Relaxed structures: Fm-3m CaTe(100) on Fd-3m Y2Ti2O7(100)

5 cells of CaTe(100) on 2 of Y2Ti2O7(100), with [031] along [001]; the film is strained by +0.2% and +0.2% in the plane and +0.1% along its normal. The learned potential PET-MAD placed the film on the substrate, for up to three pairs of terminations. DFT then relaxed up to 6 Å on each side of the interface, with the rest of the substrate held and the rest of the film rigid, and the same atoms of each slab alone.

The interface (30 Ca, 112 O, 30 Te, 32 Ti and 32 Y atoms), relaxed in r2SCAN+rVV10:
236
Lattice="7.1271 7.1271 0 -7.1271 7.1271 0 0 0 53.76" pbc="T T F"
O -5.202 5.839 6.945
O 1.925 5.839 6.945
Y 2.168 3.989 8.198
Ti -5.338 7.102 8.2
Ti 1.789 7.102 8.2
Y 2.168 11.116 8.198
O -4.359 8.684 8.684
O 2.769 8.684 8.684
O 0.155 0.417 8.81
O 0.155 7.544 8.81
O 0.303 3.689 9.107
O 0.303 10.816 9.107
O -2.287 6.044 9.247
O 4.84 6.044 9.247
O -5.119 5.826 9.477
O 2.008 5.826 9.477
O -3.543 3.689 9.836
O 3.584 3.689 9.836
Y -0.311 5.609 10.081
Y -0.31 12.736 10.081
Y -0.031 2.03 10.477
Ti -3.401 5.542 10.519
Ti 3.726 5.542 10.519
Ti -3.67 9.043 10.468
Ti 3.458 9.043 10.468
Y -0.031 9.157 10.477
O -3.565 7.278 11.383
O 3.562 7.278 11.383
O -2.057 2.2 11.457
O 2.003 2.161 11.505
O -2.057 9.327 11.457
O 2.003 9.288 11.505
O -0.015 0.076 11.633
O -0.015 7.203 11.633
O -1.995 5.122 11.704
O -1.995 12.249 11.704
O -4.893 5.06 11.853
O 2.234 5.06 11.853
O -0.009 3.546 12.269
O -0.009 10.673 12.269
Y -5.359 7.095 12.915
Y 1.768 7.095 12.915
Ti -1.747 3.6 12.98
Ti 1.793 3.687 12.955
Y -1.74 7.15 12.973
Y 5.387 7.15 12.973
Ti -1.747 10.727 12.98
Ti 1.793 10.814 12.955
O -3.564 3.564 13.759
O 3.564 3.564 13.759
O -1.461 2.103 14.213
O 1.461 2.103 14.213
O -1.461 5.024 14.213
O 1.461 5.024 14.213
O -3.564 7.127 14.213
O 3.564 7.127 14.213
O -1.461 9.23 14.213
O 1.461 9.23 14.213
O -1.461 12.152 14.213
O 1.461 12.152 14.213
O 0 0 14.666
O 0 7.127 14.666
Ti 0 1.782 15.473
Y -3.564 5.345 15.473
Ti 0 5.345 15.473
Y 3.564 5.345 15.473
Y -3.564 8.909 15.473
Ti 0 8.909 15.473
Y 3.564 8.909 15.473
Ti 0 12.472 15.473
O 0 3.564 16.279
O 0 10.691 16.279
O -1.461 1.461 16.732
O 1.461 1.461 16.732
O -3.564 3.564 16.732
O 3.564 3.564 16.732
O -5.666 5.666 16.732
O -1.461 5.666 16.732
O 1.461 5.666 16.732
O 5.666 5.666 16.732
O -1.461 8.588 16.732
O 1.461 8.588 16.732
O -3.564 7.127 17.186
O 3.564 7.127 17.186
Y -1.782 3.564 17.992
Y 1.782 3.564 17.992
Ti -5.345 7.127 17.992
Ti -1.782 7.127 17.992
Ti 1.782 7.127 17.992
Ti 5.345 7.127 17.992
Y -1.782 10.691 17.992
Y 1.782 10.691 17.992
O 0 0 18.798
O 0 7.127 18.798
O 0 3.564 19.252
O -5.024 5.666 19.252
O -2.103 5.666 19.252
O 2.103 5.666 19.252
O 5.024 5.666 19.252
O -5.024 8.588 19.252
O -2.103 8.588 19.252
O 2.103 8.588 19.252
O 5.024 8.588 19.252
O 0 10.691 19.252
O -3.564 3.564 19.706
O 3.564 3.564 19.706
Y 0 1.782 20.512
Ti -3.564 5.345 20.512
Y 0 5.345 20.512
Ti 3.564 5.345 20.512
Ti -3.564 8.909 20.512
Y 0 8.909 20.512
Ti 3.564 8.909 20.512
Y 0 12.472 20.512
O -3.564 7.127 21.318
O 3.564 7.127 21.318
O 0 0 21.772
O -2.103 2.103 21.772
O 2.103 2.103 21.772
O -5.024 5.024 21.772
O -2.103 5.024 21.772
O 2.103 5.024 21.772
O 5.024 5.024 21.772
O 0 7.127 21.772
O -2.103 9.23 21.772
O 2.103 9.23 21.772
O 0 3.564 22.226
O 0 10.691 22.226
Ti -1.777 3.442 23.039
Ti 1.802 3.538 22.966
Y -5.316 7.154 23.022
Y -1.808 7.166 23.042
Y 1.799 7.174 23.033
Ti 1.783 10.646 23.004
Y 5.344 7.213 23.064
Ti -1.797 10.574 23.052
O 3.557 3.668 23.705
O 3.544 10.623 23.76
O -1.29 2.11 24.147
O 1.595 2.1 24.276
O -3.579 7.089 24.29
O 3.561 7.138 24.33
O -1.555 9.221 24.325
O 1.456 9.203 24.294
O -1.566 5.029 24.377
O 1.531 5.046 24.439
O 1.503 12.116 24.432
O -1.547 12.19 24.41
O -7.068 7.077 24.65
O -0.033 7.095 24.609
Y -3.598 5.121 25.394
Ti -0.066 5.275 25.371
Ti -0.077 12.452 25.418
Y 3.532 5.204 25.456
Ti 0.273 1.723 25.574
Ti 0.13 8.763 25.649
Y -3.591 8.737 25.818
Y 3.339 8.807 25.804
O 0.012 10.676 26.144
O -0.007 3.553 26.202
O 5.64 8.489 26.524
O -5.621 8.383 26.73
O -3.2 3.539 26.796
O 1.411 8.369 26.769
O -3.209 10.714 26.843
O -3.25 6.727 26.93
O -0.435 5.926 27.062
O -1.414 8.581 27.058
O 3.723 6.825 27.178
O -0.749 12.859 27.197
Ti 5.366 7.227 27.758
Y -1.37 10.651 27.8
Y -1.414 3.414 27.944
Ti -1.767 6.808 27.895
O -2.078 5.361 28.987
O 5.646 8.53 29.037
Te -1.009 8.446 30.479
Te 4.79 5.324 30.6
Ca 1.92 6.907 30.608
Te 0.492 4.075 30.86
Te -5.273 6.901 30.929
Ca -3.953 9.691 30.985
Te 3.208 9.717 30.989
Ca -0.965 1.202 31.076
Ca -2.497 5.412 31.051
Ca 0.578 11.242 31.153
Ca 0.446 4.041 34.043
Ca 4.692 5.471 34.034
Te 1.856 6.875 33.963
Ca -5.256 6.895 34.084
Ca -0.973 8.289 34.054
Te -3.8 9.74 34.088
Ca 3.281 9.718 34.09
Te -0.995 1.17 34.176
Te -2.394 5.474 34.165
Te 0.394 11.154 34.164
Ca -0.987 1.181 37.266
Te 0.438 4.032 37.266
Ca -2.413 5.458 37.266
Te 4.714 5.458 37.266
Te -5.264 6.883 37.266
Ca 1.863 6.883 37.266
Te -0.987 8.309 37.266
Ca -3.838 9.734 37.266
Te 3.289 9.734 37.266
Ca 0.438 11.159 37.266
Te -0.987 1.181 40.45
Ca 0.438 4.032 40.45
Te -2.413 5.458 40.45
Ca 4.714 5.458 40.45
Ca -5.264 6.883 40.45
Te 1.863 6.883 40.45
Ca -0.987 8.309 40.45
Te -3.838 9.734 40.45
Ca 3.289 9.734 40.45
Te 0.438 11.159 40.45
Te 0.441 4.034 43.601
Te 4.718 5.46 43.601
Te -5.26 6.885 43.601
Te -0.984 8.31 43.601
Te 3.292 9.736 43.601
Ca -0.984 1.188 43.653
Ca -2.409 5.464 43.653
Ca 1.867 6.889 43.653
Ca -3.835 9.74 43.653
Ca 0.442 11.166 43.653
Ca 0.438 4.035 46.691
Ca 4.715 5.461 46.691
Ca -5.263 6.886 46.691
Ca -0.987 8.312 46.691
Ca 3.289 9.737 46.691
Te -0.986 1.183 46.855
Te -2.412 5.46 46.855
Te 1.865 6.885 46.855
Te -3.837 9.736 46.855
Te 0.439 11.162 46.855

The strained slab of Fm-3m CaTe(100) alone (30 Ca and 30 Te atoms), relaxed in r2SCAN+rVV10:
60
Lattice="7.1271 7.1271 0 -7.1271 7.1271 0 0 0 30.24" pbc="T T F"
Te 0.459 4.037 7.123
Te 4.736 5.462 7.123
Te -5.242 6.888 7.124
Te -0.966 8.313 7.123
Te 3.31 9.739 7.123
Ca -0.965 1.185 7.29
Ca -2.39 5.463 7.29
Ca 1.887 6.888 7.29
Ca -3.815 9.739 7.29
Ca 0.463 11.163 7.29
Ca 0.459 4.038 10.322
Ca 4.736 5.463 10.321
Ca -5.242 6.889 10.322
Ca -0.965 8.314 10.322
Ca 3.31 9.739 10.322
Te -0.967 1.187 10.376
Te -2.393 5.464 10.376
Te 1.884 6.888 10.376
Te -3.818 9.74 10.376
Te 0.459 11.165 10.376
Ca -0.969 1.189 13.528
Te 0.456 4.04 13.528
Ca -2.395 5.465 13.528
Te 4.732 5.465 13.528
Te -5.246 6.891 13.528
Ca 1.881 6.891 13.528
Te -0.969 8.316 13.528
Ca -3.82 9.742 13.528
Te 3.307 9.742 13.528
Ca 0.456 11.167 13.528
Te -0.969 1.189 16.712
Ca 0.456 4.04 16.712
Te -2.395 5.465 16.712
Ca 4.732 5.465 16.712
Ca -5.246 6.891 16.712
Te 1.881 6.891 16.712
Ca -0.969 8.316 16.712
Te -3.82 9.742 16.712
Ca 3.307 9.742 16.712
Te 0.456 11.167 16.712
Ca -0.966 1.195 19.915
Te 0.459 4.042 19.863
Ca -2.391 5.471 19.915
Te 4.736 5.467 19.863
Te -5.242 6.893 19.863
Ca 1.885 6.897 19.915
Te -0.966 8.318 19.863
Ca -3.817 9.748 19.915
Te 3.31 9.743 19.863
Ca 0.46 11.173 19.915
Ca 0.456 4.043 22.952
Ca 4.733 5.468 22.952
Ca -5.245 6.894 22.952
Ca -0.969 8.319 22.952
Ca 3.307 9.745 22.952
Te -0.968 1.191 23.117
Te -2.394 5.467 23.117
Te 1.883 6.893 23.117
Te -3.819 9.744 23.117
Te 0.457 11.169 23.117

The interface (30 Ca, 112 O, 30 Te, 32 Ti and 32 Y atoms), relaxed in r2SCAN+rVV10:
236
Lattice="7.1271 7.1271 0 -7.1271 7.1271 0 0 0 53.76" pbc="T T F"
O 1.437 1.555 6.802
O 1.432 5.567 6.805
O 1.437 8.682 6.802
O 1.432 12.694 6.805
Y 1.88 3.56 7.727
Ti -5.785 7.125 7.716
Ti 1.342 7.125 7.716
Y 1.88 10.687 7.727
O -0.185 7.128 8.848
O 6.942 7.128 8.848
O 0.252 3.563 9.056
O -4.879 5.834 9.134
O 2.248 5.834 9.134
O -4.878 8.421 9.131
O 2.249 8.422 9.131
O 0.252 10.69 9.056
O 3.549 3.562 9.547
O 3.548 10.689 9.547
Y 0.084 1.777 10.231
Y 0.085 5.354 10.229
Y 0.084 8.904 10.231
Y 0.085 12.482 10.229
Ti -3.755 5.287 10.405
Ti 3.372 5.287 10.405
Ti -3.757 8.96 10.408
Ti 3.37 8.96 10.408
O -3.525 7.127 11.18
O 3.602 7.127 11.18
O -2.004 2.097 11.366
O -2.003 5.031 11.365
O -2.004 9.224 11.366
O -2.003 12.158 11.365
O 2.043 2.11 11.601
O 2.044 5.018 11.602
O -7.09 7.126 11.597
O 0.037 7.126 11.597
O 2.043 9.237 11.601
O 2.044 12.145 11.602
O 0.023 3.562 12.124
O 0.023 10.69 12.124
Ti -1.702 3.565 12.712
Y -1.79 7.128 12.737
Y 5.338 7.128 12.737
Ti -1.702 10.692 12.712
Y -5.367 7.127 12.845
Y 1.76 7.127 12.845
Ti 1.798 3.564 12.953
Ti 1.798 10.691 12.953
O -3.564 3.564 13.617
O 3.564 3.564 13.617
O -1.461 2.103 14.071
O 1.461 2.103 14.071
O -1.461 5.024 14.071
O 1.461 5.024 14.071
O -3.564 7.127 14.071
O 3.564 7.127 14.071
O -1.461 9.23 14.071
O 1.461 9.23 14.071
O -1.461 12.152 14.071
O 1.461 12.152 14.071
O 0 0 14.525
O 0 7.127 14.525
Ti 0 1.782 15.331
Y -3.564 5.345 15.331
Ti 0 5.345 15.331
Y 3.564 5.345 15.331
Y -3.564 8.909 15.331
Ti 0 8.909 15.331
Y 3.564 8.909 15.331
Ti 0 12.472 15.331
O 0 3.564 16.137
O 0 10.691 16.137
O -1.461 1.461 16.591
O 1.461 1.461 16.591
O -3.564 3.564 16.591
O 3.564 3.564 16.591
O -5.666 5.666 16.591
O -1.461 5.666 16.591
O 1.461 5.666 16.591
O 5.666 5.666 16.591
O -1.461 8.588 16.591
O 1.461 8.588 16.591
O -3.564 7.127 17.044
O 3.564 7.127 17.044
Y -1.782 3.564 17.85
Y 1.782 3.564 17.85
Ti -5.345 7.127 17.85
Ti -1.782 7.127 17.85
Ti 1.782 7.127 17.85
Ti 5.345 7.127 17.85
Y -1.782 10.691 17.85
Y 1.782 10.691 17.85
O 0 0 18.657
O 0 7.127 18.657
O 0 3.564 19.11
O -5.024 5.666 19.11
O -2.103 5.666 19.11
O 2.103 5.666 19.11
O 5.024 5.666 19.11
O -5.024 8.588 19.11
O -2.103 8.588 19.11
O 2.103 8.588 19.11
O 5.024 8.588 19.11
O 0 10.691 19.11
O -3.564 3.564 19.564
O 3.564 3.564 19.564
Y 0 1.782 20.37
Ti -3.564 5.345 20.37
Y 0 5.345 20.37
Ti 3.564 5.345 20.37
Ti -3.564 8.909 20.37
Y 0 8.909 20.37
Ti 3.564 8.909 20.37
Y 0 12.472 20.37
O -3.564 7.127 21.176
O 3.564 7.127 21.176
O 0 0 21.63
O -2.103 2.103 21.63
O 2.103 2.103 21.63
O -5.024 5.024 21.63
O -2.103 5.024 21.63
O 2.103 5.024 21.63
O 5.024 5.024 21.63
O 0 7.127 21.63
O -2.103 9.23 21.63
O 2.103 9.23 21.63
O 0 3.564 22.084
O 0 10.691 22.084
Y 5.23 7.129 22.732
Ti -1.779 3.566 22.801
Y -1.814 7.126 22.85
Ti -1.776 10.697 22.766
Ti 1.839 10.702 22.94
Ti 1.825 3.557 22.97
Y 1.755 7.142 22.978
Y -5.352 7.188 22.988
O -3.528 3.535 23.564
O -3.534 10.709 23.596
O 3.603 7.131 24.035
O -1.408 12.233 23.995
O -3.529 7.162 24.101
O -1.486 9.279 24.116
O -1.461 2.015 24.161
O -1.55 5.036 24.194
O 1.507 2.142 24.295
O 1.53 5.05 24.299
O 1.577 9.198 24.325
O 1.564 12.142 24.266
O 0.01 7.132 24.507
O -6.832 7.137 24.911
Ti -0.132 5.346 25.302
Ti -0.147 8.992 25.307
Ti -0.177 12.434 25.312
Ti -0.159 1.825 25.407
Y -3.59 5.335 25.422
Y 3.686 5.287 25.386
Y -3.385 8.945 25.517
Y 3.642 8.879 25.472
O 0.046 3.574 26.113
O 0.067 10.717 26.157
O 5.65 5.676 26.464
O -1.267 8.414 26.545
O -3.176 3.6 26.562
O 3.418 7.035 26.633
O -3.201 10.698 26.702
O -0.996 5.835 26.824
O -3.605 7.141 26.806
O -1.318 1.45 26.859
Y -1.517 3.799 27.89
Ti 4.918 7.133 27.899
Ti -2.147 7.13 27.973
Y -1.456 10.875 28.043
O -2.518 5.538 28.83
O -1.191 13.032 28.838
O -1.97 8.687 28.895
O 3.886 7.907 29.014
Te 1.118 10.56 30.589
Te -1.421 2.372 30.82
Ca -0.297 13.413 30.849
Ca -3.141 5.075 30.942
Te 0.006 6.272 30.921
Ca 2.765 7.786 30.87
Te 4.09 4.677 30.987
Te -4.636 7.755 31.005
Ca -1.674 8.924 31.099
Ca 1.363 3.489 31.253
Ca 1.237 10.606 34.019
Ca -1.577 2.082 34.106
Te -3.026 4.897 34.12
Ca 4.133 4.885 34.136
Ca -0.131 6.326 34.109
Ca -4.47 7.723 34.14
Te 2.73 7.782 34.089
Te -0.2 13.454 34.104
Te -1.579 9.142 34.2
Te 1.27 3.477 34.262
Te -1.587 2.049 37.308
Ca 1.264 3.474 37.308
Ca -3.013 4.9 37.308
Te 4.115 4.9 37.308
Te -0.162 6.325 37.308
Te -4.438 7.751 37.308
Ca 2.689 7.751 37.308
Ca -1.587 9.176 37.308
Te 1.264 10.602 37.308
Ca -0.162 13.453 37.308
Ca -1.587 2.049 40.492
Te 1.264 3.474 40.492
Te -3.013 4.9 40.492
Ca 4.115 4.9 40.492
Ca -0.162 6.325 40.492
Ca -4.438 7.751 40.492
Te 2.689 7.751 40.492
Te -1.587 9.176 40.492
Ca 1.264 10.602 40.492
Te -0.162 13.453 40.492
Te -1.585 2.052 43.643
Te 4.116 4.903 43.643
Te -0.16 6.329 43.643
Te -4.436 7.754 43.643
Te 1.265 10.605 43.643
Ca 1.27 3.478 43.695
Ca -3.007 4.904 43.695
Ca 2.695 7.755 43.695
Ca -1.581 9.18 43.695
Ca -0.156 13.456 43.695
Ca -1.584 2.049 46.732
Ca 4.117 4.9 46.732
Ca -0.159 6.326 46.732
Ca -4.435 7.751 46.732
Ca 1.267 10.602 46.732
Te 1.266 3.476 46.897
Te -3.011 4.901 46.897
Te 2.691 7.752 46.897
Te -1.585 9.177 46.897
Te -0.16 13.454 46.897
